Relaxed structures from a DFT study of interstitial H in amorphous InGaZnO4 of low density (5.53 g/cm³)

They can include metastable forms and reference structures, such as a clean host or a free molecule. Learned potentials proposed many of the starting structures, and made any amorphous part.

A periodic cell (Ga24HIn24O96Zn24, charge -1), relaxed in r2SCAN:
169
Lattice="13.19 0 0 0 13.19 0 0 0 13.19" pbc="T T T"
O 1.778 3.44 0.004
In 8.106 4.687 0.17
Zn 8.473 7.597 0.201
In 1.384 10.009 0.183
O 5.772 0.839 0.333
In 11.496 4.667 0.429
O 11.317 11.723 0.412
Zn 11.891 7.883 0.514
O 0.334 0.682 0.58
Ga 3.035 7.247 0.57
Ga 5.767 9.326 0.62
O 4.469 3.705 0.701
O 9.945 8.759 0.658
Zn 9.436 12.6 0.693
O 9.977 1.263 0.751
O 4.693 7.907 1.166
O 7.477 3.017 1.326
Zn 11.813 1.215 1.491
O 2.264 5.916 1.613
O 7.76 6.347 1.576
Zn 1.495 4.082 1.771
O 9.875 4.651 1.762
O 0.705 11.199 1.784
O 3.371 12.857 1.808
O 2.042 8.48 2.001
Ga 12.088 11.298 2.035
Zn 1.474 13.044 2.008
O 12.891 4.632 2.075
O 8.729 11.492 2.084
In 6.528 1.268 2.201
O 12.555 7.458 2.237
O 6.817 9.142 2.241
In 9.263 2.679 2.474
Ga 4.296 3.753 2.512
In 9.06 9.513 2.503
Ga 1.05 6.887 2.599
In 6.041 7 2.633
O 11.319 2.431 3.034
O 11.57 12.79 3.023
O 11.156 10.129 3.129
O 2.632 3.491 3.189
O 5.286 5.135 3.179
O 8.3 1.068 3.302
Ga 4.268 12.422 3.328
O 6.059 12.732 3.324
O 5.4 2.532 3.447
In 9.192 5.9 3.415
Zn 2.92 9.299 3.438
O 4.343 10.572 3.463
O 0.901 0.894 3.573
Ga 12.03 4.056 3.582
O 9.668 7.897 3.604
Zn 11.589 8.268 3.683
Ga 5.997 9.829 3.823
In 8.081 12.327 3.89
Zn 12.262 1.01 4.154
O 8.465 3.915 4.172
Ga 6.619 4.368 4.299
O 11.069 5.381 4.388
O 1.218 6.203 4.383
O 7.232 6.239 4.404
O 5.395 8.19 4.417
O 3.613 0.325 4.639
O 7.511 10.424 4.63
Zn 11.106 11.524 4.565
Zn 1.799 4.275 4.727
H 2.313 9.182 4.942
Ga 1.955 1.037 5.013
O 13.149 3.588 5.048
O 12.639 8.099 5.324
In 4.786 1.948 5.407
Zn 1.458 7.882 5.434
Zn 12.47 6.128 5.516
O 9.431 12.022 5.523
Ga 6.463 7.366 5.716
O 5.933 3.639 5.846
O 11.585 1.31 5.879
O 2.617 2.679 5.873
O 12.147 10.946 6.009
Zn 9.113 3.77 6.172
O 7.857 8.27 6.536
O 1.47 0.224 6.564
Ga 12.292 2.861 6.57
In 8.3 10.405 6.722
In 10.101 0.293 6.946
O 8.189 5.33 6.928
In 11.721 9.045 6.933
O 8.82 1.989 6.99
O 5.451 6.587 7.008
O 4.922 0.704 7.067
O 10.908 3.939 7.099
O 10.723 6.976 7.143
O 2.268 10.822 7.16
Zn 6.315 4.864 7.325
O 13.168 5.682 7.337
O 1.871 7.736 7.312
Ga 8.862 6.964 7.431
In 0.237 11.838 7.358
O 6.53 11.168 7.458
Ga 2.031 2.841 7.68
In 3.17 12.735 7.713
O 9.949 9.665 7.839
O 0.243 2.476 7.99
Ga 11.449 5.464 7.984
O 2.437 4.549 8.156
Ga 1.829 9.369 8.156
Zn 6.876 12.84 8.227
Ga 1.529 6.181 8.332
O 13.149 9.806 8.302
O 8.873 12.457 8.336
O 11.713 12.994 8.346
Zn 5.098 1.992 8.551
Zn 5.03 7.298 8.748
O 3.093 1.744 8.795
Zn 5.428 10.445 8.849
O 5.499 3.886 8.852
In 8.319 2.25 8.968
O 8.892 7.347 9.237
O 1.346 12.575 9.153
O 6.615 1.141 9.32
O 4.137 11.725 9.283
O 3.273 6.678 9.423
In 13.101 0.904 9.493
Zn 3.828 4.772 9.542
O 8.285 4.193 9.584
O 5.833 8.833 9.581
Ga 9.962 8.93 9.567
O 11.285 5.279 9.797
O 2 9.265 10.014
In 10.162 12.529 10.034
O 6.024 6.226 10.121
O 0.816 6.552 10.116
O 11.605 8.146 10.075
O 9.503 1.326 10.326
Ga 6.615 4.54 10.269
O 11.084 10.693 10.371
In 13.003 9.739 10.471
Ga 2.918 1.795 10.668
Zn 9.528 5.245 10.656
Ga 12.257 6.546 10.721
In 7.318 7.771 10.673
In 2.608 11.566 10.717
O 1.078 1.956 10.893
Ga 2.368 7.379 10.903
O 3.71 3.432 11.021
O 8.82 9.386 10.953
O 11.812 0.475 11.175
O 3.369 0.286 11.551
O 0.713 11.292 11.635
O 8.468 6.322 11.925
In 10.415 2.01 12.002
O 6.679 3.926 11.961
Zn 7.544 10.651 12.11
O 9.037 11.867 12.079
O 3.304 6.092 12.21
O 9.856 4.011 12.26
In 10.456 10.179 12.334
O 11.995 6.324 12.521
O 2.025 8.205 12.52
Zn 12.723 12.537 12.458
Ga 0.621 2.167 12.649
Ga 3.303 4.317 12.6
O 7.002 8.684 12.621
O 12.514 9.317 12.611
O 3.197 10.862 12.652
Zn 5.854 2.607 12.942
O 12.14 2.796 12.993
O 5.944 11.036 13.181
In 4.393 12.506 13.176

A periodic cell (Ga24HIn24O96Zn24, charge -1), relaxed in HSE06:
169
Lattice="13.19 0 0 0 13.19 0 0 0 13.19" pbc="T T T"
O 1.773 3.442 0.007
In 1.387 10.033 0.145
In 8.089 4.678 0.168
Zn 8.48 7.585 0.177
O 5.765 0.839 0.348
In 11.48 4.663 0.428
O 11.322 11.711 0.409
Zn 11.911 7.884 0.502
O 0.321 0.699 0.579
Ga 3.045 7.261 0.579
O 9.947 8.761 0.636
Ga 5.789 9.313 0.622
O 4.454 3.711 0.701
Zn 9.439 12.584 0.699
O 9.984 1.252 0.753
O 4.717 7.895 1.162
O 7.481 3.015 1.331
Zn 11.803 1.196 1.509
O 2.252 5.939 1.608
O 7.762 6.34 1.562
O 0.707 11.199 1.749
Zn 1.484 4.115 1.763
O 9.871 4.642 1.768
O 3.375 12.828 1.803
O 2.077 8.489 2.025
Ga 12.098 11.294 2.028
Zn 1.476 13.048 2
O 12.864 4.606 2.06
O 8.751 11.481 2.116
In 6.526 1.277 2.204
O 12.582 7.474 2.228
O 6.834 9.142 2.242
In 9.256 2.679 2.479
Ga 4.296 3.758 2.512
In 9.087 9.506 2.471
Ga 1.077 6.929 2.612
In 6.055 6.99 2.624
O 11.305 2.43 3.042
O 11.598 12.782 3.026
O 11.17 10.128 3.122
O 2.63 3.532 3.182
O 5.313 5.126 3.163
O 8.299 1.059 3.283
Ga 4.282 12.423 3.323
O 6.067 12.741 3.312
O 5.379 2.52 3.438
In 9.194 5.896 3.404
Zn 2.925 9.324 3.466
O 4.359 10.58 3.493
O 0.91 0.888 3.58
Ga 12.016 4.059 3.575
O 9.67 7.891 3.565
Zn 11.594 8.261 3.67
Ga 6.005 9.818 3.819
In 8.074 12.328 3.893
Zn 12.269 1.02 4.154
O 8.465 3.913 4.171
Ga 6.629 4.37 4.298
O 11.064 5.391 4.374
O 1.217 6.223 4.383
O 7.241 6.234 4.394
O 5.413 8.175 4.398
O 3.618 0.335 4.616
Zn 11.102 11.515 4.56
Zn 1.784 4.285 4.722
O 7.476 10.453 4.658
Ga 1.963 1.024 5.015
O 13.134 3.6 5.044
H 2.284 9.203 4.961
O 12.614 8.107 5.337
In 4.767 1.957 5.396
Zn 12.446 6.137 5.529
Zn 1.44 7.879 5.461
O 9.425 12.023 5.523
Ga 6.464 7.351 5.705
O 5.919 3.636 5.827
O 11.595 1.31 5.883
O 2.606 2.673 5.87
O 12.14 10.962 6.021
Zn 9.113 3.765 6.194
O 7.865 8.253 6.508
O 1.483 0.201 6.556
Ga 12.295 2.864 6.569
In 8.293 10.37 6.697
In 10.121 0.287 6.939
O 8.175 5.323 6.931
In 11.715 9.067 6.934
O 4.873 0.72 7.047
O 8.855 1.984 7.022
O 5.452 6.594 7.004
O 10.923 3.949 7.096
O 10.717 6.973 7.155
O 2.256 10.817 7.176
Zn 6.292 4.858 7.317
O 13.162 5.696 7.349
O 1.864 7.737 7.334
Ga 8.858 6.953 7.421
In 0.244 11.839 7.356
O 6.585 11.151 7.518
Ga 2.037 2.843 7.679
In 3.167 12.729 7.711
O 9.938 9.658 7.828
O 0.252 2.47 7.981
Ga 11.449 5.467 7.994
O 2.425 4.553 8.154
Ga 1.81 9.368 8.171
Ga 1.523 6.183 8.349
O 13.135 9.816 8.301
Zn 6.954 12.815 8.277
O 11.739 13.01 8.342
O 8.928 12.497 8.362
Zn 5.104 1.976 8.54
O 3.093 1.762 8.805
Zn 5.023 7.284 8.76
O 5.494 3.879 8.854
Zn 5.422 10.434 8.86
In 8.343 2.221 8.99
O 1.354 12.591 9.145
O 8.868 7.357 9.216
O 6.627 1.139 9.304
O 4.116 11.708 9.272
O 3.262 6.672 9.439
In 13.12 0.912 9.487
Zn 3.816 4.76 9.539
O 8.281 4.158 9.59
O 5.827 8.82 9.591
Ga 9.949 8.911 9.553
O 11.274 5.292 9.802
O 1.964 9.25 10.021
In 10.209 12.549 10.034
O 6.038 6.212 10.115
O 0.806 6.546 10.133
O 11.597 8.156 10.078
Ga 6.615 4.524 10.266
O 9.487 1.308 10.377
O 11.089 10.712 10.38
In 12.991 9.75 10.465
Ga 2.919 1.805 10.672
Zn 9.522 5.204 10.668
Ga 12.244 6.555 10.726
In 7.316 7.761 10.666
In 2.602 11.607 10.713
O 1.084 1.943 10.903
Ga 2.354 7.38 10.915
O 8.832 9.37 10.947
O 3.699 3.441 11.033
O 11.826 0.492 11.16
O 3.4 0.299 11.54
O 0.708 11.305 11.613
O 8.456 6.304 11.915
In 10.413 2.007 12.021
O 6.679 3.913 11.959
Zn 7.538 10.641 12.107
O 9.035 11.838 12.103
O 3.285 6.1 12.222
O 9.837 3.996 12.281
In 10.457 10.177 12.32
O 11.965 6.317 12.52
O 2.051 8.229 12.532
Zn 12.718 12.544 12.454
Ga 0.608 2.182 12.647
Ga 3.288 4.327 12.605
O 7.01 8.68 12.61
O 12.523 9.322 12.595
O 3.18 10.901 12.626
Zn 5.832 2.61 12.948
O 12.132 2.819 12.955
O 5.924 11.018 13.172
In 4.397 12.508 13.175

A periodic cell (Ga24HIn24O96Zn24, charge -1), relaxed in r2SCAN:
169
Lattice="13.19 0 0 0 13.19 0 0 0 13.19" pbc="T T T"
O 5.95 11.055 0.029
O 1.7 3.526 0.061
In 8.076 4.737 0.123
Zn 8.407 7.643 0.18
O 1.683 8.243 0.188
O 5.699 0.867 0.283
In 11.449 4.723 0.349
O 11.303 11.685 0.328
Zn 12.934 7.766 0.396
O 0.3 0.719 0.548
Ga 3.065 7.157 0.594
O 9.669 8.962 0.629
Ga 5.717 9.329 0.576
Zn 9.433 12.571 0.603
O 9.934 1.257 0.675
O 4.459 3.703 0.685
O 7.449 3.017 1.229
O 4.628 7.939 1.162
Zn 11.758 1.222 1.444
O 7.661 6.374 1.533
O 9.808 4.681 1.678
O 0.669 11.213 1.659
O 3.339 12.678 1.726
Zn 1.44 4.349 1.8
Zn 1.455 13.028 1.944
O 12.777 4.634 2.02
O 2.417 6.104 1.952
Ga 12.063 11.293 1.964
In 6.491 1.292 2.14
O 8.725 11.556 2.051
O 6.713 9.133 2.235
O 12.97 7.643 2.302
In 9.215 2.701 2.401
Ga 4.226 3.784 2.493
In 9.015 9.562 2.529
In 5.96 7.043 2.643
O 11.547 12.815 2.92
O 11.242 2.423 2.984
O 2.558 3.494 3.135
Ga 1.332 7.077 3.089
O 11.135 10.151 3.076
O 5.22 5.169 3.158
O 6.053 12.712 3.185
O 8.229 1.143 3.304
In 9.136 5.915 3.34
Ga 4.263 12.389 3.268
O 5.381 2.577 3.383
O 0.856 0.876 3.473
O 9.733 7.87 3.496
Zn 11.647 8.284 3.506
Ga 11.999 4.032 3.554
Ga 6.034 9.873 3.841
In 8.051 12.377 3.828
O 4.391 10.673 3.877
Zn 12.224 1.041 4.089
O 8.394 3.948 4.097
O 2.173 8.359 4.133
Ga 6.564 4.389 4.243
O 7.172 6.298 4.348
O 10.931 5.241 4.406
Zn 11.003 11.598 4.441
O 3.616 0.399 4.481
O 7.674 10.353 4.485
O 0.962 5.902 4.561
O 5.351 8.319 4.593
Zn 1.695 4.118 4.748
Ga 1.928 0.98 4.887
O 13.055 3.331 4.975
Zn 3.383 9.486 5.035
In 4.762 1.965 5.324
O 12.534 8.057 5.278
O 9.362 12.072 5.476
Zn 12.214 6.121 5.553
Zn 1.277 7.585 5.647
Ga 6.479 7.37 5.735
O 2.542 2.56 5.84
O 5.879 3.649 5.789
O 11.625 1.121 5.889
O 11.999 11.013 5.907
Zn 9.151 3.79 6.084
O 1.533 13.038 6.271
O 7.906 8.24 6.521
Ga 12.243 2.735 6.553
In 8.336 10.384 6.65
In 11.72 9.095 6.826
O 2.956 10.362 6.775
In 10.013 0.282 6.931
O 4.899 0.668 6.936
O 8.811 2.012 6.936
O 8.187 5.302 6.857
O 5.458 6.525 6.967
O 10.93 3.868 7.135
O 10.748 6.853 7.079
O 6.516 11.155 7.244
In 13.153 12.028 7.248
Zn 6.332 4.817 7.278
O 13.185 5.678 7.385
Ga 8.903 6.909 7.389
O 1.906 7.7 7.401
In 3.239 12.552 7.404
Ga 2 2.758 7.647
O 9.971 9.616 7.777
O 0.242 2.295 7.926
Ga 11.487 5.401 8.03
Ga 1.917 9.436 7.994
O 0.074 9.962 8.013
O 2.387 4.456 8.11
Zn 6.865 12.775 8.127
O 8.84 12.367 8.301
Ga 1.556 6.128 8.374
O 11.617 13.035 8.375
Zn 5.077 1.89 8.483
Zn 5.39 10.38 8.613
O 3.104 1.723 8.748
Zn 5.061 7.251 8.697
O 5.562 3.806 8.814
In 8.285 2.272 8.915
O 1.331 12.552 8.903
O 4.163 11.733 9.061
O 6.621 1.083 9.206
O 8.978 7.266 9.204
O 3.363 6.474 9.323
Zn 3.852 4.59 9.402
O 5.933 8.82 9.367
In 13.093 0.84 9.537
O 8.319 4.21 9.549
Ga 10.03 8.888 9.507
O 11.364 5.314 9.848
O 11.753 8.159 9.837
O 1.961 9.614 9.819
O 6.059 6.239 10.09
In 10.057 12.499 10.063
Ga 6.644 4.556 10.221
O 0.979 6.635 10.175
O 9.406 1.312 10.306
In 13.039 9.861 10.272
O 11.084 10.678 10.287
In 2.632 11.606 10.509
Ga 2.914 1.755 10.605
Zn 9.542 5.335 10.601
In 7.351 7.793 10.595
Ga 12.376 6.626 10.687
O 1.087 1.907 10.916
Ga 2.684 7.221 10.877
O 8.89 9.31 10.897
O 3.683 3.393 10.994
O 11.735 0.497 11.137
O 3.434 0.244 11.418
H 3.468 8.419 11.425
O 0.693 11.486 11.482
In 10.359 2.055 11.941
O 6.647 3.966 11.918
O 8.464 6.366 11.902
O 9.034 11.827 11.993
Zn 7.577 10.606 12.149
O 9.828 4.064 12.193
O 3.135 6.003 12.319
In 10.525 10.066 12.293
O 12.572 9.3 12.398
O 3.239 10.849 12.428
Zn 12.659 12.602 12.434
O 12.188 6.34 12.49
O 6.907 8.709 12.518
Ga 3.27 4.203 12.586
Ga 0.587 2.228 12.662
Zn 5.873 2.626 12.901
O 12.09 2.836 12.914
In 1.381 10.256 13.143
In 4.397 12.485 13.087

A periodic cell (Ga24HIn24O96Zn24, charge -1), relaxed in HSE06:
169
Lattice="13.19 0 0 0 13.19 0 0 0 13.19" pbc="T T T"
O 1.704 3.537 0.067
In 8.073 4.727 0.123
Zn 8.417 7.632 0.146
O 5.71 0.854 0.288
O 1.687 8.279 0.267
O 11.315 11.679 0.332
In 11.451 4.729 0.359
Zn 12.937 7.773 0.396
O 0.297 0.741 0.551
Ga 3.071 7.181 0.613
O 9.671 8.964 0.598
Ga 5.744 9.317 0.552
Zn 9.442 12.557 0.609
O 9.953 1.248 0.681
O 4.452 3.686 0.682
O 4.66 7.928 1.144
O 7.462 3.006 1.232
Zn 11.76 1.203 1.468
O 7.677 6.37 1.513
O 9.812 4.669 1.681
O 0.673 11.223 1.653
O 3.352 12.662 1.719
Zn 1.452 4.383 1.798
Zn 1.466 13.038 1.939
O 12.779 4.62 2.016
O 2.41 6.144 1.973
Ga 12.071 11.296 1.968
In 6.499 1.279 2.135
O 8.749 11.547 2.08
O 6.734 9.158 2.201
O 12.94 7.634 2.304
In 9.218 2.688 2.409
Ga 4.245 3.768 2.492
In 9.022 9.552 2.485
In 5.989 7.021 2.626
O 11.57 12.816 2.928
O 11.242 2.427 2.987
O 2.573 3.531 3.134
O 5.279 5.133 3.123
Ga 1.306 7.106 3.095
O 11.136 10.159 3.074
O 6.056 12.7 3.172
O 8.235 1.108 3.273
In 9.153 5.902 3.326
Ga 4.272 12.387 3.261
O 5.366 2.533 3.37
O 0.871 0.873 3.482
O 9.715 7.871 3.459
Zn 11.631 8.291 3.511
Ga 12.001 4.036 3.55
Ga 6.008 9.827 3.816
In 8.033 12.357 3.834
O 4.381 10.668 3.893
Zn 12.239 1.058 4.093
O 8.423 3.905 4.1
Ga 6.601 4.361 4.232
O 2.101 8.401 4.157
O 7.225 6.232 4.335
O 10.939 5.259 4.378
Zn 10.99 11.604 4.435
O 3.613 0.39 4.47
O 5.431 8.209 4.462
O 7.609 10.365 4.506
O 0.952 5.92 4.56
Zn 1.69 4.133 4.74
Ga 1.938 0.984 4.893
O 13.052 3.333 4.972
Zn 3.147 9.695 4.991
In 4.748 1.961 5.313
O 12.502 8.077 5.301
O 9.344 12.052 5.485
Zn 12.158 6.15 5.575
Ga 6.501 7.318 5.688
Zn 1.257 7.553 5.671
O 2.545 2.569 5.835
O 5.882 3.626 5.761
O 11.62 1.126 5.888
O 12.016 11.065 5.904
Zn 9.145 3.762 6.112
O 1.529 13.085 6.297
O 7.913 8.2 6.483
Ga 12.25 2.731 6.551
In 8.31 10.321 6.602
In 11.717 9.168 6.808
O 2.831 10.446 6.764
In 10.035 0.261 6.93
O 4.85 0.688 6.927
O 8.174 5.274 6.871
O 5.466 6.524 6.939
O 8.841 1.988 6.976
O 10.948 3.868 7.13
O 10.735 6.82 7.085
Zn 6.307 4.8 7.259
O 6.579 11.136 7.329
In 13.169 12.055 7.258
O 13.182 5.699 7.395
Ga 8.899 6.878 7.379
O 1.896 7.722 7.421
In 3.212 12.6 7.454
Ga 2.008 2.766 7.642
O 9.957 9.614 7.751
O 0.251 2.311 7.927
Ga 11.493 5.391 8.04
Ga 1.874 9.46 7.998
O 0.04 9.993 8.022
O 2.382 4.467 8.098
Zn 6.953 12.749 8.2
Ga 1.552 6.135 8.381
O 8.903 12.43 8.358
O 11.653 13.061 8.373
Zn 5.095 1.882 8.47
Zn 5.069 7.227 8.682
Zn 5.401 10.379 8.656
O 3.106 1.744 8.757
O 5.558 3.8 8.812
In 8.316 2.229 8.945
O 1.343 12.583 8.914
O 4.138 11.708 9.06
O 6.63 1.082 9.211
O 8.961 7.282 9.177
O 3.362 6.465 9.335
Zn 3.844 4.574 9.394
O 5.911 8.798 9.389
In 13.108 0.864 9.538
Ga 10.021 8.876 9.486
O 8.323 4.164 9.56
O 1.927 9.65 9.812
O 11.358 5.321 9.853
O 11.742 8.171 9.861
O 6.086 6.218 10.061
In 10.094 12.523 10.098
Ga 6.653 4.535 10.216
O 0.968 6.618 10.179
In 13.028 9.873 10.286
O 11.092 10.697 10.297
O 9.397 1.307 10.376
In 2.624 11.613 10.52
Ga 2.918 1.757 10.612
Zn 9.543 5.287 10.614
In 7.355 7.778 10.577
Ga 12.366 6.63 10.694
O 1.097 1.903 10.931
Ga 2.67 7.185 10.885
O 8.895 9.306 10.877
O 3.671 3.399 11.002
O 11.755 0.518 11.131
O 3.454 0.246 11.411
H 3.36 8.438 11.441
O 0.693 11.491 11.492
O 6.651 3.961 11.918
O 8.461 6.346 11.884
In 10.371 2.062 11.971
O 9.051 11.811 12.002
Zn 7.583 10.592 12.107
O 9.826 4.058 12.221
O 3.127 6.012 12.346
In 10.534 10.069 12.281
O 12.581 9.308 12.397
O 3.226 10.872 12.427
Zn 12.663 12.616 12.438
O 12.185 6.34 12.496
O 6.919 8.693 12.491
Ga 3.27 4.208 12.592
Ga 0.587 2.248 12.667
Zn 5.877 2.622 12.911
O 12.098 2.869 12.883
In 1.384 10.267 13.144
In 4.409 12.481 13.079
O 5.941 11.035 13.16

A periodic cell (Ga24HIn24O96Zn24, charge -1), relaxed in r2SCAN:
169
Lattice="13.19 0 0 0 13.19 0 0 0 13.19" pbc="T T T"
In 4.238 12.564 0.014
O 1.642 3.531 0.147
In 8.067 4.712 0.126
Zn 8.332 7.659 0.196
In 2.044 10.458 0.184
O 5.622 0.888 0.253
Zn 13.009 7.801 0.297
O 11.367 11.482 0.312
In 11.457 4.725 0.413
O 0.3 0.631 0.583
Ga 2.979 7.151 0.567
O 9.664 8.928 0.597
Zn 9.539 12.468 0.624
O 4.397 3.782 0.707
O 9.899 1.175 0.764
O 4.555 7.943 1.106
O 7.419 2.989 1.226
Zn 11.749 1.19 1.494
O 7.664 6.333 1.504
O 9.788 4.636 1.701
O 0.733 11.149 1.734
Zn 1.358 4.384 1.858
O 2.272 6.189 1.919
O 3.299 12.928 1.886
Ga 12.117 11.223 1.983
O 8.684 11.508 2.029
In 6.429 1.304 2.128
Zn 1.371 13.015 2.072
O 12.715 4.708 2.151
O 13.028 7.859 2.208
O 6.85 9.029 2.308
In 9.176 2.681 2.445
Ga 4.196 3.799 2.527
In 5.975 7.089 2.547
In 9.001 9.504 2.504
O 11.623 12.787 2.921
O 11.214 2.396 3.059
O 5.267 5.172 3.115
Ga 1.248 7.121 3.131
O 11.11 10.172 3.126
O 6.032 12.679 3.107
O 2.52 3.629 3.196
In 9.131 5.908 3.328
Ga 4.251 12.406 3.342
O 8.137 1.17 3.357
O 5.143 2.415 3.351
O 9.801 7.829 3.462
Zn 11.685 8.334 3.519
Ga 11.95 4.011 3.644
O 0.888 0.847 3.663
Ga 6.033 9.872 3.731
O 4.37 10.657 3.817
In 8.041 12.38 3.795
O 8.345 3.983 4.096
Zn 12.211 1.023 4.152
O 2.095 8.363 4.184
Ga 6.583 4.556 4.314
O 7.154 6.399 4.346
O 10.825 5.16 4.518
Zn 11.039 11.576 4.506
O 0.839 5.942 4.574
O 5.271 8.35 4.564
O 7.572 10.443 4.553
O 3.632 0.181 4.812
Zn 1.63 4.158 4.801
Zn 3.491 9.33 4.972
Ga 1.922 0.935 5.1
O 13.03 3.369 5.065
O 12.48 8.127 5.343
In 4.751 2.014 5.359
O 9.362 12.123 5.449
Zn 12.059 6.203 5.588
Ga 6.384 7.439 5.722
Zn 1.2 7.573 5.711
O 5.774 3.755 5.751
O 2.545 2.577 5.933
O 11.639 1.173 5.956
O 12.003 11.118 6.047
Zn 9.19 3.842 6.125
O 7.803 8.288 6.525
O 1.647 13.017 6.529
Ga 12.213 2.802 6.644
In 8.255 10.456 6.622
O 3.217 10.245 6.737
O 8.063 5.277 6.792
In 9.976 0.318 6.921
O 5.099 0.764 6.977
O 8.812 2.07 6.968
O 5.388 6.591 6.983
O 10.639 6.819 7.02
In 11.813 9.17 6.992
In 3.64 12.374 6.968
O 10.93 3.932 7.301
Zn 6.216 4.849 7.303
Ga 8.8 6.879 7.265
O 6.418 11.233 7.291
O 1.981 7.714 7.403
In 13.133 12.164 7.393
O 13.155 5.823 7.462
O 9.912 9.712 7.669
Ga 2.011 2.842 7.757
O 0.24 2.37 7.995
Ga 2.089 9.44 7.988
O 0.313 10.095 8.002
Ga 11.471 5.541 8.127
Zn 6.833 12.886 8.146
O 2.335 4.554 8.275
O 8.775 12.421 8.305
O 11.498 0.004 8.433
Ga 1.506 6.253 8.501
Zn 5.047 1.952 8.595
Zn 5.332 10.416 8.633
Zn 4.985 7.254 8.721
O 3.102 1.795 8.838
O 5.467 3.901 8.868
O 4.026 11.781 8.948
In 8.312 2.292 8.963
O 8.849 7.242 9.073
O 11.765 8.338 9.244
O 0.941 12.608 9.224
O 6.611 1.165 9.301
Ga 9.954 8.763 9.269
O 3.29 6.649 9.513
O 5.72 8.878 9.546
In 12.908 1.046 9.645
O 8.308 4.242 9.559
Zn 3.787 4.732 9.586
O 11.311 5.638 9.946
O 2.118 9.534 9.866
O 6.068 6.297 10.08
In 10.023 12.518 10.065
Ga 6.633 4.601 10.229
O 0.878 6.943 10.206
In 13.071 9.871 10.204
In 2.465 11.736 10.333
O 9.422 1.326 10.369
O 11.285 10.94 10.474
In 7.394 7.824 10.573
Ga 2.842 1.786 10.671
Zn 9.545 5.302 10.657
H 4.709 8.768 10.725
O 9.005 9.276 10.726
Ga 12.299 6.977 10.83
O 1.03 2.01 11.001
Ga 2.538 7.577 11
O 3.661 3.396 11.093
O 11.741 0.531 11.313
O 3.27 0.182 11.464
O 4.114 8.632 11.544
O 0.856 11.19 11.702
O 12.232 8.677 11.846
O 6.631 3.979 11.918
O 8.448 6.377 11.9
O 8.966 11.759 12.041
In 10.327 2.015 12.068
O 9.836 4.04 12.222
In 10.436 9.974 12.178
O 3.068 6.066 12.27
Zn 7.413 10.785 12.408
Zn 12.711 12.431 12.393
O 6.933 8.795 12.454
Ga 3.168 4.271 12.631
O 12.375 6.196 12.562
Ga 0.544 2.193 12.771
Zn 5.771 2.68 12.906
O 1.77 8.309 12.893
Ga 5.208 9.13 13.015
O 5.571 10.956 12.952
O 12.047 2.773 13.137
